Relaxed crystal structures

GdIn23As8Se24 (Cm), relaxed in r2SCAN+rVV10:
{"group": "Cm", "cell": {"a": 14.435, "b": 16.676, "c": 13.887, "beta": 100.16}, "sites": [["In", "2a", 0, 0, 0], ["In", "4b", 0.0002, 0.2501, 0.0002], ["In", "2a", 0.002, 0.5, -0.004], ["Gd", "2a", 0.3747, 0, 0.2178], ["In", "4b", 0.381, 0.2542, 0.2275], ["In", "2a", 0.3823, 0.5, 0.2284], ["In", "2a", 0.2501, 0, 0.4919], ["In", "4b", 0.2492, 0.2503, 0.4876], ["In", "2a", 0.2491, 0.5, 0.4876], ["As", "2a", 0.4059, 0, 0.4234], ["As", "4b", 0.4064, 0.2498, 0.4208], ["As", "2a", 0.4065, 0.5, 0.4212], ["Se", "2a", 0.0447, 0, 0.1844], ["Se", "4b", 0.0435, 0.2509, 0.1847], ["Se", "2a", 0.0495, 0.5, 0.1793], ["Se", "2a", 0.268, 0, 0.6819], ["Se", "4b", 0.2679, 0.2502, 0.6784], ["Se", "2a", 0.268, 0.5, 0.6784], ["Se", "2a", 0.1498, 0, 0.913], ["Se", "4b", 0.1475, 0.2524, 0.9086], ["Se", "2a", 0.1505, 0.5, 0.908], ["In", "4b", 0.0004, 0.1253, 0.4998], ["In", "4b", 0.0003, 0.3755, 0.5012], ["In", "4b", 0.3828, 0.1255, 0.7284], ["In", "4b", 0.3827, 0.3751, 0.7285], ["In", "4b", 0.2462, 0.1282, 0.9832], ["In", "4b", 0.2481, 0.3756, 0.9871], ["As", "4b", 0.4055, 0.1253, 0.9207], ["As", "4b", 0.406, 0.3749, 0.9214], ["Se", "4b", 0.0449, 0.1244, 0.6842], ["Se", "4b", 0.0454, 0.3734, 0.6853], ["Se", "4b", 0.2602, 0.1359, 0.1726], ["Se", "4b", 0.2661, 0.3772, 0.1779], ["Se", "4b", 0.1512, 0.1244, 0.4142], ["Se", "4b", 0.1498, 0.3751, 0.4132]]}

EuIn23As8Se23Br (Cm), relaxed in r2SCAN+rVV10:
{"group": "Cm", "cell": {"a": 14.507, "b": 16.644, "c": 13.892, "beta": 100.26}, "sites": [["In", "2a", 0, 0, 0], ["In", "4b", 0.0015, 0.2504, 0.0033], ["In", "2a", -0.0002, 0.5, -0.0349], ["Eu", "2a", 0.3882, 0, 0.2069], ["In", "4b", 0.3758, 0.2487, 0.2296], ["In", "2a", 0.3852, 0.5, 0.2302], ["In", "2a", 0.249, 0, 0.4888], ["In", "4b", 0.2464, 0.2507, 0.4867], ["In", "2a", 0.248, 0.5, 0.4886], ["As", "2a", 0.4032, 0, 0.4203], ["As", "4b", 0.4043, 0.249, 0.4231], ["As", "2a", 0.405, 0.5, 0.4224], ["Se", "2a", 0.0458, 0, 0.1844], ["Se", "4b", 0.0378, 0.2662, 0.1873], ["Br", "2a", 0.0704, 0.5, 0.1526], ["Se", "2a", 0.2628, 0, 0.6797], ["Se", "4b", 0.264, 0.2521, 0.678], ["Se", "2a", 0.2692, 0.5, 0.6796], ["Se", "2a", 0.1486, 0, 0.9124], ["Se", "4b", 0.147, 0.2522, 0.9107], ["Se", "2a", 0.1581, 0.5, 0.9008], ["In", "4b", -0.0011, 0.1257, 0.5005], ["In", "4b", -0.0043, 0.3781, 0.5049], ["In", "4b", 0.3757, 0.1261, 0.7272], ["In", "4b", 0.3825, 0.3741, 0.7293], ["In", "4b", 0.2432, 0.127, 0.9897], ["In", "4b", 0.2495, 0.3742, 0.9879], ["As", "4b", 0.4003, 0.1284, 0.9206], ["As", "4b", 0.4069, 0.3739, 0.9228], ["Se", "4b", 0.0437, 0.1248, 0.6851], ["Se", "4b", 0.0395, 0.3722, 0.6893], ["Se", "4b", 0.2532, 0.1338, 0.1764], ["Se", "4b", 0.2702, 0.3768, 0.1784], ["Se", "4b", 0.1481, 0.1249, 0.4141], ["Se", "4b", 0.1457, 0.3764, 0.4166]]}

In23CmAs8Se24 (Cm), relaxed in r2SCAN+rVV10:
{"group": "Cm", "cell": {"a": 14.438, "b": 16.686, "c": 13.882, "beta": 100.16}, "sites": [["In", "2a", 0, 0, 0], ["In", "4b", 0.0001, 0.2502, 0.0002], ["In", "2a", 0.0024, 0.5, -0.0038], ["Cm", "2a", 0.3733, 0, 0.2163], ["In", "4b", 0.3806, 0.2545, 0.2273], ["In", "2a", 0.3825, 0.5, 0.2284], ["In", "2a", 0.25, 0, 0.4919], ["In", "4b", 0.2491, 0.2503, 0.4876], ["In", "2a", 0.2491, 0.5, 0.4875], ["As", "2a", 0.406, 0, 0.4235], ["As", "4b", 0.4063, 0.2498, 0.4207], ["As", "2a", 0.4065, 0.5, 0.4212], ["Se", "2a", 0.0449, 0, 0.1844], ["Se", "4b", 0.0431, 0.2515, 0.1848], ["Se", "2a", 0.051, 0.5, 0.1793], ["Se", "2a", 0.268, 0, 0.6819], ["Se", "4b", 0.268, 0.2503, 0.6784], ["Se", "2a", 0.2681, 0.5, 0.6784], ["Se", "2a", 0.15, 0, 0.9134], ["Se", "4b", 0.1472, 0.2528, 0.9082], ["Se", "2a", 0.1506, 0.5, 0.9076], ["In", "4b", 0.0003, 0.1253, 0.4998], ["In", "4b", 0.0003, 0.3753, 0.5011], ["In", "4b", 0.3827, 0.1255, 0.7285], ["In", "4b", 0.3826, 0.3751, 0.7287], ["In", "4b", 0.2459, 0.1286, 0.983], ["In", "4b", 0.2479, 0.3757, 0.987], ["As", "4b", 0.4055, 0.1252, 0.9209], ["As", "4b", 0.406, 0.3748, 0.9216], ["Se", "4b", 0.0448, 0.1244, 0.6843], ["Se", "4b", 0.0452, 0.3734, 0.6852], ["Se", "4b", 0.2584, 0.1377, 0.1721], ["Se", "4b", 0.266, 0.3776, 0.1778], ["Se", "4b", 0.1512, 0.1244, 0.4143], ["Se", "4b", 0.1498, 0.3751, 0.4131]]}

MnIn23As7TeSe24 (Cm), relaxed in r2SCAN+rVV10:
{"group": "Cm", "cell": {"a": 14.47, "b": 16.617, "c": 13.867, "beta": 100.07}, "sites": [["In", "2a", 0, 0, 0], ["In", "4b", 0.0001, 0.25, -0.0007], ["In", "2a", 0.0002, 0.5, -0.0023], ["In", "2a", 0.3802, 0, 0.2175], ["In", "4b", 0.3833, 0.2497, 0.2277], ["In", "2a", 0.3823, 0.5, 0.2283], ["Mn", "2a", 0.2278, 0, 0.4971], ["In", "4b", 0.2462, 0.2467, 0.4876], ["In", "2a", 0.2479, 0.5, 0.489], ["Te", "2a", 0.395, 0, 0.4249], ["As", "4b", 0.4032, 0.2511, 0.4204], ["As", "2a", 0.4037, 0.5, 0.4208], ["Se", "2a", 0.0443, 0, 0.1844], ["Se", "4b", 0.0451, 0.2502, 0.1837], ["Se", "2a", 0.0448, 0.5, 0.183], ["Se", "2a", 0.2666, 0, 0.68], ["Se", "4b", 0.2675, 0.2499, 0.6787], ["Se", "2a", 0.2676, 0.5, 0.6795], ["Se", "2a", 0.1486, 0, 0.9114], ["Se", "4b", 0.1494, 0.2503, 0.9113], ["Se", "2a", 0.1507, 0.5, 0.9126], ["In", "4b", 0, 0.1244, 0.4981], ["In", "4b", 0.0057, 0.3663, 0.5044], ["In", "4b", 0.3799, 0.1232, 0.727], ["In", "4b", 0.3824, 0.3745, 0.7277], ["In", "4b", 0.248, 0.1251, 0.9851], ["In", "4b", 0.249, 0.3745, 0.9876], ["As", "4b", 0.4058, 0.1253, 0.9203], ["As", "4b", 0.4058, 0.375, 0.9207], ["Se", "4b", 0.0438, 0.1258, 0.6829], ["Se", "4b", 0.0445, 0.3768, 0.6874], ["Se", "4b", 0.2667, 0.1254, 0.1767], ["Se", "4b", 0.2679, 0.3745, 0.1785], ["Se", "4b", 0.149, 0.1231, 0.4135], ["Se", "4b", 0.15, 0.3745, 0.4127]]}

MnIn22SiAs8Se24 (Cm), relaxed in r2SCAN+rVV10:
{"group": "Cm", "cell": {"a": 14.475, "b": 16.519, "c": 13.733, "beta": 99.85}, "sites": [["In", "2a", 0, 0, 0], ["In", "4b", -0.0008, 0.249, -0.002], ["In", "2a", -0.0059, 0.5, 0.0017], ["Si", "2a", 0.3793, 0, 0.2343], ["In", "4b", 0.3883, 0.249, 0.2341], ["In", "2a", 0.3847, 0.5, 0.2324], ["Mn", "2a", 0.2388, 0, 0.4813], ["In", "4b", 0.2442, 0.2482, 0.4864], ["In", "2a", 0.2478, 0.5, 0.4881], ["As", "2a", 0.3914, 0, 0.4079], ["As", "4b", 0.4047, 0.2506, 0.4252], ["As", "2a", 0.4069, 0.5, 0.4255], ["Se", "2a", 0.0458, 0, 0.1854], ["Se", "4b", 0.0475, 0.2534, 0.1832], ["Se", "2a", 0.0221, 0.5, 0.1935], ["Se", "2a", 0.2664, 0, 0.668], ["Se", "4b", 0.2663, 0.2496, 0.6793], ["Se", "2a", 0.2661, 0.5, 0.6804], ["Se", "2a", 0.1489, 0, 0.9098], ["Se", "4b", 0.1521, 0.2477, 0.9152], ["Se", "2a", 0.1474, 0.5, 0.9204], ["In", "4b", 0.0045, 0.1253, 0.5007], ["In", "4b", -0.0029, 0.3796, 0.4896], ["In", "4b", 0.3801, 0.122, 0.7207], ["In", "4b", 0.3813, 0.3744, 0.7257], ["In", "4b", 0.2512, 0.1217, 0.9879], ["In", "4b", 0.2492, 0.3742, 0.9899], ["As", "4b", 0.4062, 0.1256, 0.9175], ["As", "4b", 0.4044, 0.3758, 0.9203], ["Se", "4b", 0.0451, 0.1255, 0.6872], ["Se", "4b", 0.0423, 0.3778, 0.6764], ["Se", "4b", 0.2793, 0.1122, 0.1849], ["Se", "4b", 0.2704, 0.3727, 0.1819], ["Se", "4b", 0.1493, 0.1241, 0.4098], ["Se", "4b", 0.1505, 0.3758, 0.4085]]}

MnIn23As8Se23Br (Cm), relaxed in r2SCAN+rVV10:
{"group": "Cm", "cell": {"a": 14.447, "b": 16.595, "c": 13.835, "beta": 99.98}, "sites": [["In", "2a", 0, 0, 0], ["In", "4b", 0.0015, 0.2487, 0.0014], ["In", "2a", -0.0059, 0.5, -0.02], ["Mn", "2a", 0.3669, 0, 0.2245], ["In", "4b", 0.3811, 0.2479, 0.2299], ["In", "2a", 0.3837, 0.5, 0.23], ["In", "2a", 0.2523, 0, 0.4857], ["In", "4b", 0.2477, 0.2505, 0.4866], ["In", "2a", 0.2486, 0.5, 0.4885], ["As", "2a", 0.4049, 0, 0.4112], ["As", "4b", 0.4063, 0.2497, 0.4228], ["As", "2a", 0.4065, 0.5, 0.423], ["Se", "2a", 0.0454, 0, 0.1846], ["Se", "4b", 0.0438, 0.2538, 0.1858], ["Br", "2a", 0.0282, 0.5, 0.1732], ["Se", "2a", 0.2657, 0, 0.6773], ["Se", "4b", 0.2653, 0.2508, 0.6781], ["Se", "2a", 0.2668, 0.5, 0.6798], ["Se", "2a", 0.1492, 0, 0.9113], ["Se", "4b", 0.1494, 0.2502, 0.9117], ["Se", "2a", 0.1528, 0.5, 0.9132], ["In", "4b", 0.0013, 0.1253, 0.5008], ["In", "4b", -0.0025, 0.3783, 0.4991], ["In", "4b", 0.3798, 0.1256, 0.726], ["In", "4b", 0.3815, 0.3747, 0.7283], ["In", "4b", 0.2463, 0.1246, 0.9905], ["In", "4b", 0.2491, 0.3734, 0.9905], ["As", "4b", 0.4022, 0.129, 0.9198], ["As", "4b", 0.4052, 0.375, 0.9218], ["Se", "4b", 0.0443, 0.125, 0.6859], ["Se", "4b", 0.0428, 0.375, 0.6842], ["Se", "4b", 0.2666, 0.1249, 0.1797], ["Se", "4b", 0.2681, 0.3753, 0.1809], ["Se", "4b", 0.15, 0.1248, 0.4123], ["Se", "4b", 0.1489, 0.3759, 0.4127]]}

In3AsSe3 (Cm), relaxed in HSEsol:
{"group": "Cm", "cell": {"a": 13.824, "b": 4.131, "c": 7.203, "beta": 99.66}, "sites": [["In", "2a", 0, 0, 0], ["In", "2a", 0.2296, 0, 0.7648], ["In", "2a", 0.4904, 0, 0.5], ["As", "2a", 0.4218, 0, 0.8126], ["Se", "2a", 0.1834, 0, 0.0862], ["Se", "2a", 0.6801, 0, 0.538], ["Se", "2a", 0.9165, 0, 0.304]]}
